Relaxed surfaces of NiMnIn2O6 (P21/c)

Miller indices refer to the conventional cell with roughly a = 5.1 Å, b = 5.3 Å, c = 9.1 Å, beta = 124.0°. A slab's termination, or an adsorbate's site, needn't be the most stable one. Unless it was free, the lattice is the bulk crystal's, which may come from another functional.

A (111) slab (16 In, 8 Mn, 8 Ni and 48 O atoms, net moment 40 μB), relaxed in r2SCAN:
80
Lattice="7.4068 0 0 -0.3093 10.5579 0 0 0 24.4363" pbc="T T F"
O 0.23 1.838 7.349
O 3.05 3.917 7.27
O 7.16 7.263 7.311
O 3.345 8.793 7.476
O 5.351 10.323 7.644
In 5.43 8.168 8.041
O 5.502 4.72 8.11
In 1.488 8.112 8.182
In 1.979 2.477 8.338
In 5.976 2.69 8.311
Mn 3.648 5.185 8.275
Ni -0.057 5.543 8.302
Mn 3.656 10.447 8.266
Ni 0.041 0.185 8.361
O 1.93 6.007 8.455
O 2.06 0.04 8.629
O 4.096 1.747 8.744
O 0.472 3.798 9.311
O 4.38 6.822 9.285
O 6.875 9.036 9.409
O 6.823 1.33 9.884
O 3.449 4.409 9.904
O 3.971 9.782 9.93
O 7.174 6.37 10.161
O 1.768 8.131 10.315
O 1.933 2.058 10.638
In 1.736 5.585 10.644
Ni 3.834 2.725 10.825
In 5.302 5.543 10.76
Mn 0.154 2.788 10.888
Ni 3.689 8.043 10.891
In 2.032 10.526 10.878
O 5.758 3.434 10.965
Mn -0.012 8.112 10.954
In 5.626 10.483 11.197
O 5.587 8.146 11.554
O 0.222 9.858 11.778
O 4.265 1.111 11.893
O 3.332 6.329 11.853
O 0.81 4.228 11.981
O 7.254 1.887 12.543
O 2.993 9.328 12.455
O 0.471 7.226 12.584
O 3.582 3.698 12.658
O 5.623 5.41 12.882
In 5.585 3.072 13.24
Mn 3.959 0.209 13.549
Mn 3.816 5.444 13.482
Ni 0.114 5.512 13.546
O 5.452 10.121 13.471
Ni 0.278 0.272 13.611
In 1.772 3.029 13.558
In 5.908 8.013 13.676
O 2.18 0.94 13.799
In 2.068 7.97 13.792
O 2.036 5.424 14.121
O 4.036 7.186 14.275
O 7.239 3.773 14.506
O 0.354 9.147 14.532
O 4.696 1.667 14.552
O 4.335 4.519 15.028
O 3.332 9.758 15.125
O 6.83 6.733 15.152
O 0.017 1.25 15.692
O 2.053 2.958 15.808
O 1.873 7.548 15.981
In 5.543 0.308 16.125
In 2.134 0.52 16.099
Ni 4.071 2.813 16.075
Ni 3.861 8.013 16.134
Mn 0.147 3.108 16.17
Mn 0.155 8.37 16.161
In 2.315 5.444 16.254
O 5.708 8.835 16.326
In 5.78 5.388 16.395
O 5.859 3.233 16.792
O 0.458 4.762 16.96
O 3.883 1.159 17.088
O 4.05 6.293 17.126
O 0.753 9.639 17.166

A (11-3) slab (16 In, 8 Mn, 8 Ni and 48 O atoms, net moment 40 μB), relaxed in r2SCAN:
80
Lattice="7.4068 0 0 0.2781 10.5806 0 0 0 24.649" pbc="T T F"
O 3.544 4.592 7.351
O 7.026 1.023 7.51
O 3.585 9.849 7.51
O 7.403 6.161 7.554
O 5.728 8.221 7.767
In 5.507 5.346 8.088
In 1.529 0.011 8.248
In 5.62 10.388 8.152
Ni 3.72 2.877 8.312
O 5.703 3.266 8.33
O 1.846 2.124 8.353
Ni 3.847 8.108 8.392
Mn 7.4 2.566 8.474
In 2.039 5.505 8.489
Mn 7.359 7.763 8.476
O 1.875 7.7 8.757
O 7.421 9.556 9.177
O 0.647 4.137 9.345
O 4.11 6.266 9.351
O 4.375 1.11 9.531
O 6.848 6.896 9.946
O 7.174 1.81 10.138
O 3.461 3.696 10.107
O 4.226 8.954 10.126
O 1.928 0.16 10.368
In 1.809 2.497 10.743
In 5.282 2.563 10.893
Ni 7.542 5.272 10.938
O 2.053 5.913 10.922
Mn 3.695 0.028 11.02
Mn 3.853 5.336 11.001
Ni 0.309 10.546 10.985
O 5.643 4.679 11.108
In 2.384 8.013 11.078
In 5.885 8.171 11.32
O 5.783 10.471 11.633
O 3.422 1.648 11.943
O 0.554 8.716 11.894
O 4.29 6.899 11.965
O 0.805 3.676 12.191
O 3.323 9.499 12.458
O 0.428 0.946 12.706
O 7.245 6.276 12.684
O 3.574 4.459 12.755
O 5.752 2.704 13.016
In 5.65 5.004 13.329
O 5.892 8.496 13.541
Mn 0.155 2.567 13.629
In 1.744 5.162 13.571
Mn 0.275 7.839 13.648
Ni 3.819 2.629 13.664
O 2.076 7.262 13.727
Ni 3.993 7.902 13.711
In 5.975 0.031 13.756
In 2.041 0.097 13.906
O 1.922 2.434 14.281
O 4.083 0.784 14.511
O 7.309 4.221 14.523
O 0.668 9.478 14.542
O 4.687 6.279 14.703
O 6.882 1.484 15.118
O 7.426 6.908 15.298
O 3.481 9.037 15.304
O 4.114 3.619 15.472
O 2.253 5.474 15.892
Mn 3.857 0.029 16.175
Mn 4.177 5.412 16.173
In 2.089 7.67 16.16
O 2.004 0.47 16.296
Ni 0.281 5.067 16.258
O 5.833 9.909 16.319
Ni 0.408 10.298 16.337
In 2.321 2.583 16.401
In 5.915 2.787 16.497
In 6.029 7.829 16.561
O 5.807 4.954 16.882
O 4.231 1.571 17.139
O 0.544 3.325 17.139
O 4.133 7.014 17.095
O 0.585 8.583 17.298

A (010) slab (8 In, 4 Mn, 4 Ni and 24 O atoms, net moment 20 μB), relaxed in r2SCAN:
40
Lattice="5.1325 0 0 -0.0225 7.5455 0 0 0 24.5477" pbc="T T F"
O 0.685 3.765 7.288
O 0.913 0.34 7.533
O 3.083 1.827 7.967
In 0.071 5.625 8.147
Ni 2.422 3.729 8.242
Mn 2.469 0.147 8.405
In -0.007 2.073 8.362
O 2.118 5.756 8.456
O 4.107 7.059 9.236
O 4.107 4.239 9.407
O 1.488 3.203 9.884
O 1.791 0.346 10.061
O 4.516 1.908 10.589
In 2.73 5.645 10.579
Ni 0.036 0.003 10.903
Mn -0.004 3.688 10.929
O 0.662 5.505 11.161
In 2.516 1.946 11.322
O 3.592 4.153 11.937
O 3.564 6.939 12.075
O 1.009 3.166 12.472
O 1.037 0.38 12.611
In 5.071 5.718 13.226
O 3.239 1.732 13.387
Ni 2.591 3.776 13.645
Mn 2.551 7.461 13.618
In 0.175 1.872 13.968
O 1.939 5.681 13.959
O 4.346 4.118 14.487
O 4.043 6.975 14.663
O 1.552 0.466 15.141
O 1.552 3.286 15.311
O 4.696 1.984 16.092
Mn 5.024 3.92 16.143
In 2.548 5.846 16.186
Ni 4.977 7.502 16.306
In 2.649 1.852 16.4
O 0.505 5.599 16.581
O 3.468 4.113 17.014
O 3.24 7.538 17.259

A (10-1) slab (8 In, 4 Mn, 4 Ni and 24 O atoms, net moment 20 μB), relaxed in r2SCAN:
40
Lattice="5.3402 0 0 0 7.5455 0 0 0 24.1174" pbc="T T F"
O 4.587 3.943 7.31
O 4.33 7.213 7.4
O 3.001 1.813 7.729
In 0.129 5.619 8.128
Mn 2.803 0.081 8.247
In 5.096 2.038 8.166
Ni 2.825 3.769 8.25
O 2.254 5.735 8.549
O 1.043 0.559 9.037
O 1.105 3.314 9.319
O 3.536 0.283 9.891
O 3.788 3.213 9.898
O 4.971 5.568 10.176
In 2.28 1.889 10.644
Ni 5.309 0.019 10.761
Mn 5.326 3.77 10.819
In 2.914 5.707 10.804
O 0.262 1.975 11.434
O 1.56 4.341 11.722
O 1.623 7.116 11.778
O 4.293 4.24 12.34
O 4.23 7.016 12.396
O 2.932 1.836 12.683
Mn 2.656 0.041 13.299
In 0.244 5.65 13.313
Ni 2.638 3.792 13.357
In 4.951 1.922 13.473
O 2.3 5.788 13.942
O 1.118 0.598 14.219
O 0.866 3.528 14.227
O 3.775 0.497 14.798
O 3.713 3.252 15.08
O 4.924 5.621 15.568
Ni 0.155 0.042 15.867
Mn 0.133 3.73 15.87
In 2.426 1.773 15.951
In 2.799 5.738 15.989
O 0.331 1.998 16.389
O 1.66 4.144 16.718
O 1.917 7.414 16.807
